Relaxed surfaces of DyRhBi (P-62m)

Miller indices refer to the conventional cell with roughly a = 7.6 Å, c = 4.0 Å. A slab's termination, or an adsorbate's site, needn't be the most stable one. Unless it was free, the lattice is the bulk crystal's, which may come from another functional.

A (30-32) slab (21 Bi, 21 Dy and 21 Rh atoms), relaxed in r2SCAN+rVV10:
63
Lattice="7.5737 0 0 0 17.6564 0 0 0 24.7038" pbc="T T F"
Bi 2.871 2.396 7.553
Bi 2.143 13.867 7.785
Bi 2.848 7.748 7.995
Dy 1.576 17.079 7.994
Dy 0.887 4.892 8.185
Rh 3.597 4.926 8.287
Rh 0.226 2.085 8.352
Dy 1.453 10.676 8.402
Rh 0.158 8.068 8.469
Bi 6.421 12.474 8.812
Dy 5.386 9.527 9.19
Bi 5.822 6.254 9.253
Rh 3.615 0.418 9.536
Rh 3.678 12.151 9.539
Rh 0.062 14.9 9.487
Bi 6.378 17.628 9.485
Dy 4.537 14.987 9.598
Dy 5.303 2.996 9.668
Dy 1.476 1.973 10.622
Rh 7.565 4.602 10.822
Bi 2.77 4.919 10.794
Rh 7.561 10.477 10.765
Dy 0.779 7.505 10.93
Rh 3.808 7.462 10.855
Dy 1.411 13.056 11.027
Bi 1.948 16.346 10.951
Bi 2.815 10.1 11.187
Dy 5.371 12.1 11.998
Bi 6.544 15.044 12.09
Rh 3.791 2.891 12.348
Dy 4.536 0 12.352
Rh 7.481 0 12.352
Bi 5.795 8.828 12.352
Rh 3.791 14.765 12.356
Bi 6.544 2.613 12.614
Dy 5.371 5.556 12.706
Bi 2.815 7.556 13.516
Dy 1.411 4.6 13.676
Bi 1.948 1.31 13.753
Dy 0.779 10.151 13.774
Rh 3.808 10.195 13.849
Rh 7.561 7.179 13.939
Bi 2.77 12.738 13.91
Rh 7.565 13.054 13.882
Dy 1.476 15.684 14.081
Dy 5.303 14.66 15.036
Dy 4.537 2.67 15.106
Bi 6.378 0.028 15.218
Rh 0.062 2.756 15.217
Rh 3.678 5.506 15.165
Rh 3.615 17.239 15.168
Dy 5.386 8.129 15.514
Bi 5.822 11.402 15.451
Bi 6.421 5.182 15.892
Rh 0.158 9.588 16.235
Dy 1.453 6.98 16.302
Rh 3.597 12.73 16.417
Rh 0.226 15.571 16.352
Dy 0.887 12.764 16.519
Dy 1.576 0.578 16.71
Bi 2.848 9.908 16.709
Bi 2.143 3.79 16.918
Bi 2.871 15.26 17.15
